Relaxed structures: Fm-3m Rh(110) on P21/c Ba2TiO4(10-1)

8 cells of Rh(110) on 1 of Ba2TiO4(10-1), with [001] along [010]; the film is strained by +0.9% and −2.2% in the plane and +0.4% along its normal. The learned potential PET-MAD placed the film on the substrate, for up to three pairs of terminations. DFT then relaxed up to 6 Å on each side of the interface, with the rest of the substrate held and the rest of the film rigid, and the same atoms of each slab alone.

The interface (Ba24O48Rh72Ti12), relaxed in r2SCAN+rVV10:
156
Lattice="7.6536 0 0 0 10.497 0 0 0 43.2" pbc="T T F"
O 0.936 0.413 6.769
O 4.827 2.398 6.886
Ba 2.191 2.599 7.247
O 3.703 9.778 7.49
Ba 6.048 0.283 7.713
O 7.555 3.457 7.927
O 5.271 5.269 7.895
Ti 5.717 3.523 7.971
Ti 1.97 10.087 7.983
Ba 3.798 7.308 8.181
Ba 0.019 6.218 8.417
O 1.312 8.497 8.556
O 1.928 0.828 9.35
O 5.297 2.916 9.639
O 2.398 5.77 9.61
O 5.892 7.609 9.676
O 6.219 10.436 10.522
Ba 0.02 2.288 10.811
O 7.563 5.057 10.836
Ba 4.984 5.149 10.983
Ti 5.535 8.811 10.99
Ba 3.81 1.307 11.193
Ti 1.672 5.25 11.179
Ba 1.205 8.904 11.18
O 3.757 8.923 11.195
O 2.439 3.667 11.626
O 2.032 6.476 12.476
O 1.341 0.73 12.61
O 6.312 8.313 12.575
O 5.622 2.567 12.708
O 5.209 5.358 13.649
O 3.91 0.063 13.906
Ba 6.448 0.152 14.012
Ba 3.83 7.769 13.968
Ti 5.966 3.741 14.052
Ti 2.139 0.236 14.174
Ba 2.622 3.825 14.215
O 0.083 3.913 14.321
Ba 0.004 6.705 14.259
O 1.383 9.116 14.578
O 1.795 1.409 15.519
O 5.168 3.247 15.617
O 2.486 6.16 15.652
O 5.859 7.997 15.75
O 6.271 0.291 16.691
O 7.57 5.494 16.948
Ba 7.65 2.702 17.01
Ba 5.032 5.582 17.055
Ti 5.514 9.171 17.095
Ti 1.687 5.666 17.217
Ba 3.823 1.638 17.301
Ba 1.205 9.255 17.257
O 3.744 9.344 17.363
O 2.444 4.049 17.62
O 2.032 6.84 18.561
O 1.341 1.093 18.694
O 6.312 8.677 18.659
O 5.622 2.931 18.793
O 5.309 5.725 19.699
O 3.897 0.451 19.942
Ba 3.814 8.094 19.991
Ba 6.434 0.474 20.07
Ti 6.056 4.115 20.114
Ba 2.721 4.107 20.229
Ti 2.15 0.602 20.264
O 0.176 4.241 20.298
Ba 0.031 7.069 20.363
O 1.432 9.47 20.653
O 2.5 6.274 21.533
O 1.9 1.726 21.701
O 5.392 3.697 21.767
O 5.551 8.52 21.844
O 6.355 0.657 22.663
O 0.054 5.903 22.92
Ba 0.131 3.125 23.024
Ti 1.832 6.047 23.2
Ba 5.144 6.171 23.248
Ti 5.517 9.658 23.257
Ba 4.067 2.204 23.368
Ba 1.301 9.739 23.378
O 2.587 4.426 23.667
O 3.848 10.139 23.828
O 2.595 7.545 23.93
O 6.678 8.653 24.32
Rh 2.902 4.651 25.804
Rh 6.793 2.078 25.933
Rh 6.788 4.711 25.931
Rh 6.8 7.337 25.914
Rh 2.961 7.356 25.895
Rh 3.111 10.011 25.867
Rh 6.783 9.96 25.943
Rh 2.92 2.075 26.008
Rh 4.885 3.403 27.114
Rh 4.848 6.01 27.138
Rh 1.037 0.756 27.159
Rh 4.898 0.796 27.205
Rh 1.025 3.397 27.167
Rh 1.044 6.027 27.163
Rh 4.874 8.629 27.217
Rh 1.089 8.656 27.198
Rh 2.958 4.71 28.441
Rh 6.793 2.09 28.537
Rh 6.789 4.717 28.54
Rh 2.963 7.329 28.496
Rh 6.791 7.322 28.506
Rh 6.798 9.948 28.532
Rh 2.979 9.959 28.483
Rh 2.962 2.088 28.56
Rh 1.053 0.769 29.864
Rh 4.879 0.773 29.879
Rh 1.058 3.401 29.871
Rh 4.87 3.403 29.856
Rh 1.061 6.019 29.868
Rh 4.864 6.021 29.859
Rh 1.059 8.641 29.872
Rh 4.875 8.64 29.88
Rh 2.963 2.084 31.211
Rh 6.79 2.084 31.211
Rh 2.963 4.709 31.211
Rh 6.79 4.709 31.211
Rh 2.963 7.333 31.211
Rh 6.79 7.333 31.211
Rh 2.963 9.957 31.211
Rh 6.79 9.957 31.211
Rh 1.05 0.772 32.506
Rh 4.877 0.772 32.506
Rh 1.05 3.396 32.506
Rh 4.877 3.396 32.506
Rh 1.05 6.02 32.506
Rh 4.877 6.02 32.506
Rh 1.05 8.645 32.506
Rh 4.877 8.645 32.506
Rh 2.967 2.084 33.877
Rh 6.793 2.084 33.877
Rh 2.967 4.709 33.877
Rh 6.793 4.709 33.877
Rh 2.967 7.333 33.877
Rh 6.793 7.333 33.877
Rh 2.967 9.957 33.877
Rh 6.793 9.957 33.877
Rh 1.054 0.769 35.239
Rh 4.88 0.769 35.239
Rh 1.054 3.394 35.239
Rh 4.88 3.394 35.239
Rh 1.054 6.018 35.239
Rh 4.88 6.018 35.239
Rh 1.054 8.642 35.239
Rh 4.88 8.642 35.239
Rh 2.968 2.081 36.448
Rh 6.795 2.081 36.448
Rh 2.968 4.705 36.448
Rh 6.795 4.705 36.448
Rh 2.968 7.329 36.448
Rh 6.795 7.329 36.448
Rh 2.968 9.953 36.448
Rh 6.795 9.953 36.448

The strained slab of Fm-3m Rh(110) alone (Rh72), relaxed in r2SCAN+rVV10:
72
Lattice="7.6536 0 0 0 10.497 0 0 0 24" pbc="T T F"
Rh 2.954 2.083 6.751
Rh 6.781 2.083 6.751
Rh 2.954 4.707 6.751
Rh 6.781 4.707 6.751
Rh 2.954 7.331 6.751
Rh 6.781 7.331 6.751
Rh 2.954 9.956 6.751
Rh 6.781 9.956 6.751
Rh 1.04 0.771 7.973
Rh 4.867 0.771 7.973
Rh 1.04 3.395 7.973
Rh 4.867 3.395 7.973
Rh 1.04 6.019 7.973
Rh 4.867 6.019 7.973
Rh 1.04 8.643 7.973
Rh 4.867 8.643 7.973
Rh 2.953 2.083 9.326
Rh 6.78 2.083 9.326
Rh 2.953 4.707 9.326
Rh 6.78 4.707 9.326
Rh 2.953 7.332 9.326
Rh 6.78 7.332 9.326
Rh 2.953 9.956 9.326
Rh 6.78 9.956 9.326
Rh 1.04 0.771 10.68
Rh 4.867 0.771 10.68
Rh 1.04 3.395 10.68
Rh 4.867 3.395 10.68
Rh 1.04 6.02 10.68
Rh 4.867 6.02 10.68
Rh 1.04 8.644 10.68
Rh 4.867 8.644 10.68
Rh 2.953 2.084 12.011
Rh 6.78 2.084 12.011
Rh 2.953 4.708 12.011
Rh 6.78 4.708 12.011
Rh 2.953 7.332 12.011
Rh 6.78 7.332 12.011
Rh 2.953 9.956 12.011
Rh 6.78 9.956 12.011
Rh 1.04 0.771 13.307
Rh 4.867 0.771 13.307
Rh 1.04 3.395 13.307
Rh 4.867 3.395 13.307
Rh 1.04 6.019 13.307
Rh 4.867 6.019 13.307
Rh 1.04 8.644 13.307
Rh 4.867 8.644 13.307
Rh 2.956 2.083 14.677
Rh 6.783 2.083 14.677
Rh 2.956 4.708 14.677
Rh 6.783 4.708 14.677
Rh 2.956 7.332 14.677
Rh 6.783 7.332 14.677
Rh 2.956 9.956 14.677
Rh 6.783 9.956 14.677
Rh 1.043 0.768 16.04
Rh 4.87 0.768 16.04
Rh 1.043 3.393 16.04
Rh 4.87 3.393 16.04
Rh 1.043 6.017 16.04
Rh 4.87 6.017 16.04
Rh 1.043 8.641 16.04
Rh 4.87 8.641 16.04
Rh 2.958 2.08 17.249
Rh 6.785 2.08 17.249
Rh 2.958 4.704 17.249
Rh 6.785 4.704 17.249
Rh 2.958 7.328 17.249
Rh 6.785 7.328 17.249
Rh 2.958 9.953 17.249
Rh 6.785 9.953 17.249
